Relaxed structures: P4/mmm TiAlN2(110) [rock salt (100)] on F-43m InAs(110)

3 cells of TiAlN2(110) on 2 of InAs(110), with [001] along [1-10]; the film is strained by +2.3% and −1.8% in the plane and +0.1% along its normal. The learned potential PET-MAD placed the film on the substrate, for up to three pairs of terminations. DFT then relaxed up to 6 Å on each side of the interface, with the rest of the substrate held and the rest of the film rigid, and the same atoms of each slab alone.

The interface (18 Al, 22 As, 22 In, 36 N and 18 Ti atoms), relaxed in r2SCAN+rVV10:
116
Lattice="4.3047 0 0 0 12.1754 0 0 0 48" pbc="T T F"
As 2.158 1.722 6.527
As 2.158 7.81 6.527
In 0.003 0.433 7.26
In 0.003 6.521 7.26
In 2.162 3.034 8.839
In 2.162 9.122 8.839
As 0.009 4.554 8.961
As 0.009 10.642 8.961
In 0.003 0.021 11.113
As 2.156 1.553 11.054
In 0.003 6.109 11.113
As 2.156 7.641 11.054
In 2.152 3.044 13.23
As 0 4.566 13.23
In 2.152 9.132 13.23
As 0 10.653 13.23
In 0 0 15.383
As 2.152 1.522 15.383
In 0 6.088 15.383
As 2.152 7.61 15.383
In 2.152 3.044 17.535
As 0 4.566 17.535
In 2.152 9.132 17.535
As 0 10.653 17.535
In 0 0 19.688
As 2.152 1.522 19.688
In 0 6.088 19.688
As 2.152 7.61 19.688
In 2.152 3.044 21.84
As 0 4.566 21.84
In 2.152 9.132 21.84
As 0 10.653 21.84
As 2.15 1.411 23.922
In 4.302 6.23 23.911
In 4.302 12.096 24.019
As 2.15 7.754 24.082
In 2.148 3.112 25.878
As 4.3 4.548 25.879
As 4.303 10.728 26.322
In 2.151 9.135 26.404
In 4.301 0.541 28.02
In 4.296 5.683 28.229
As 2.144 7.256 28.21
As 2.149 2.049 28.318
Al 2.155 3.043 30.733
Al 2.159 7.189 30.674
N 4.304 3.044 30.972
N 4.301 7.16 31.018
N 0 11.184 30.967
Ti 0.006 5.078 31.055
N 2.15 5.075 31.102
N 2.152 1.007 31.231
Ti 0.001 1.054 31.175
Ti 0.002 9.16 31.165
N 2.152 9.204 31.179
Al 2.154 11.192 31.189
N 0 1.049 33.146
Ti 0 3.095 33.128
Al 2.153 5.102 33.053
N 4.303 5.103 33.11
Ti 0 7.1 33.103
N 0.001 9.147 33.135
Al 2.152 9.102 33.134
Al 2.152 1.098 33.158
N 2.152 3.089 33.238
N 2.152 7.113 33.236
Ti 0 11.194 33.164
N 2.153 11.183 33.208
Ti 0 1.047 35.189
N 2.152 1.04 35.237
N 0 3.074 35.236
Al 2.152 3.093 35.211
Ti 0 5.1 35.19
N 2.152 5.1 35.25
N 0 7.129 35.232
Al 2.152 7.112 35.207
Ti 0.001 9.157 35.184
N 2.152 9.161 35.236
N 0 11.187 35.237
Al 2.152 11.184 35.209
Al 2.157 1.042 37.277
N 4.301 1.042 37.274
Ti 0.001 3.071 37.301
N 2.152 3.07 37.288
Al 2.157 5.101 37.277
N 4.301 5.101 37.274
Ti 0.001 7.13 37.301
N 2.152 7.129 37.288
Al 2.157 9.159 37.277
N 4.301 9.159 37.274
Ti 0.001 11.188 37.301
N 2.152 11.187 37.288
Ti 0.001 1.041 39.311
N 2.152 1.04 39.311
Al 2.154 3.07 39.332
Ti 0.001 5.099 39.311
N 2.152 5.098 39.311
Al 2.154 7.129 39.332
Ti 0.001 9.158 39.311
N 2.152 9.157 39.311
Al 2.154 11.187 39.332
N 4.3 3.07 39.366
N 4.3 7.129 39.366
N 4.3 11.187 39.366
Al 2.155 1.042 41.315
Ti 0 3.07 41.321
N 2.149 3.07 41.34
Al 2.155 5.101 41.315
Ti 0 7.128 41.321
N 2.149 7.129 41.34
Al 2.155 9.159 41.315
Ti 0 11.187 41.321
N 2.149 11.187 41.34
N 4.299 1.042 41.54
N 4.299 5.1 41.54
N 4.299 9.159 41.54

The strained slab of P4/mmm TiAlN2(110) [rock salt (100)] alone (18 Al, 36 N and 18 Ti atoms), relaxed in r2SCAN+rVV10:
72
Lattice="4.3047 0 0 0 12.1754 0 0 0 24" pbc="T T F"
N 0.001 3.084 6.683
N 0.001 7.143 6.683
N 0.002 11.201 6.683
Ti 0.002 1.055 6.915
N 2.155 1.055 6.902
Al 2.156 3.084 6.91
Ti 0.003 5.114 6.915
N 2.155 5.114 6.902
Al 2.157 7.143 6.91
Ti 0.002 9.172 6.915
N 2.155 9.172 6.902
Al 2.155 11.201 6.91
N 0.003 1.055 8.874
Al 2.155 1.055 8.901
Ti 0.003 3.084 8.888
N 2.155 3.084 8.919
N 0.003 5.114 8.874
Al 2.155 5.114 8.901
Ti 0.003 7.143 8.888
N 2.155 7.143 8.919
N 0.003 9.172 8.874
Al 2.155 9.172 8.901
Ti 0.003 11.201 8.888
N 2.155 11.201 8.919
Ti 0.003 1.055 10.91
Ti 0.003 5.114 10.91
Ti 0.003 9.172 10.91
N 2.155 1.055 10.958
N 0.003 3.084 10.969
Al 2.155 3.084 10.967
N 2.155 5.114 10.958
N 0.003 7.143 10.969
Al 2.155 7.143 10.967
N 2.155 9.172 10.958
N 0.003 11.201 10.969
Al 2.155 11.201 10.967
Al 2.16 1.056 13.015
N 4.303 1.056 13.012
Ti 0.004 3.085 13.039
N 2.155 3.084 13.025
Al 2.16 5.114 13.015
N 4.303 5.114 13.012
Ti 0.004 7.143 13.039
N 2.155 7.142 13.025
Al 2.16 9.173 13.015
N 4.303 9.173 13.012
Ti 0.004 11.202 13.039
N 2.155 11.201 13.025
Ti 0.004 1.055 15.049
N 2.155 1.053 15.048
Ti 0.004 5.113 15.049
N 2.155 5.112 15.048
Ti 0.004 9.171 15.049
N 2.155 9.17 15.048
Al 2.156 3.084 15.07
N 4.303 3.084 15.103
Al 2.156 7.143 15.07
N 4.303 7.142 15.103
Al 2.156 11.201 15.07
N 4.303 11.201 15.103
Al 2.158 1.056 17.053
Ti 0.002 3.083 17.059
N 2.152 3.084 17.078
Al 2.158 5.114 17.053
Ti 0.002 7.142 17.059
N 2.152 7.142 17.078
Al 2.158 9.173 17.053
Ti 0.002 11.2 17.059
N 2.152 11.201 17.078
N 4.302 1.055 17.277
N 4.302 5.114 17.277
N 4.302 9.172 17.277
